Relaxed surfaces of Hf3Te2 (I4/mmm)

Miller indices refer to the conventional cell with roughly a = 3.7 Å, c = 18.7 Å. A slab's termination, or an adsorbate's site, needn't be the most stable one. Unless it was free, the lattice is the bulk crystal's, which may come from another functional.

A (001) slab with N added as an adsorbate (Hf6NTe4), relaxed in RPBE with the first 6 atoms held:
11
Lattice="3.6832 3.6832 0 -3.6832 3.6832 0 0 0 21.134" pbc="T T F"
Te 0 0 6.21
Te 0 3.683 6.21
Hf -1.842 1.842 7.591
Hf 1.842 1.842 7.591
Hf 0 0 9.317
Hf 0 3.683 9.317
Hf 1.842 1.842 10.967
Hf -1.842 1.842 11.113
Te 0 0 12.472
Te 0 3.683 12.472
N 1.842 1.842 12.926

A (001) slab with N added as an adsorbate (Hf6NTe4), relaxed in RPBE with the first 6 atoms held:
11
Lattice="3.6832 3.6832 0 -3.6832 3.6832 0 0 0 21.134" pbc="T T F"
Te 0 0 6.21
Te 0 3.683 6.21
Hf -1.842 1.842 7.591
Hf 1.842 1.842 7.591
Hf 0 0 9.317
Hf 0 3.683 9.317
N 1.842 3.683 10.256
Hf 1.842 1.885 11.279
Hf 1.842 5.482 11.279
Te -3.597 3.683 12.744
Te -0.087 3.683 12.744

A (001) slab with H added as an adsorbate (HHf12Te8), relaxed in RPBE with the first 12 atoms held:
21
Lattice="7.3664 0 0 0 7.3664 0 0 0 21.134" pbc="T T F"
Te 0 0 6.21
Te 3.683 0 6.21
Te 0 3.683 6.21
Te 3.683 3.683 6.21
Hf 1.842 1.842 7.591
Hf 5.525 1.842 7.591
Hf 1.842 5.525 7.591
Hf 5.525 5.525 7.591
Hf 0 0 9.317
Hf 3.683 0 9.317
Hf 0 3.683 9.317
Hf 3.683 3.683 9.317
Hf 5.524 5.524 11.007
Hf 5.525 1.842 11.096
Hf 1.842 5.525 11.096
Hf 1.841 1.841 11.187
Te 3.712 3.712 12.424
Te 7.338 3.713 12.424
Te 3.713 7.338 12.424
Te 7.337 7.337 12.424
H 1.84 1.84 13.07

A (001) slab with H added as an adsorbate (HHf12Te8), relaxed in RPBE with the first 12 atoms held:
21
Lattice="7.3664 0 0 0 7.3664 0 0 0 21.134" pbc="T T F"
Te 0 0 6.21
Te 3.683 0 6.21
Te 0 3.683 6.21
Te 3.683 3.683 6.21
Hf 1.842 1.842 7.591
Hf 5.525 1.842 7.591
Hf 1.842 5.525 7.591
Hf 5.525 5.525 7.591
Hf 0 0 9.317
Hf 3.683 0 9.317
Hf 0 3.683 9.317
Hf 3.683 3.683 9.317
H 0 1.842 10.166
Hf 1.839 5.525 11.029
Hf 5.528 5.525 11.029
Hf 1.866 1.842 11.08
Hf 5.501 1.842 11.08
Te 3.683 3.704 12.443
Te 3.683 7.346 12.443
Te 0 3.7 12.466
Te 0 7.35 12.466

A (001) slab with S added as an adsorbate (Hf12STe8), relaxed in RPBE with the first 12 atoms held:
21
Lattice="7.3664 0 0 0 7.3664 0 0 0 21.134" pbc="T T F"
Te 0 0 6.21
Te 3.683 0 6.21
Te 0 3.683 6.21
Te 3.683 3.683 6.21
Hf 1.842 1.842 7.591
Hf 5.525 1.842 7.591
Hf 1.842 5.525 7.591
Hf 5.525 5.525 7.591
Hf 0 0 9.317
Hf 3.683 0 9.317
Hf 0 3.683 9.317
Hf 3.683 3.683 9.317
Hf 5.524 5.524 10.88
Hf 5.525 1.841 11.101
Hf 1.841 5.525 11.101
Hf 1.842 1.842 11.242
Te 3.754 3.754 12.404
Te 7.296 3.754 12.404
Te 3.754 7.296 12.404
Te 7.296 7.296 12.403
S 1.838 1.838 13.77
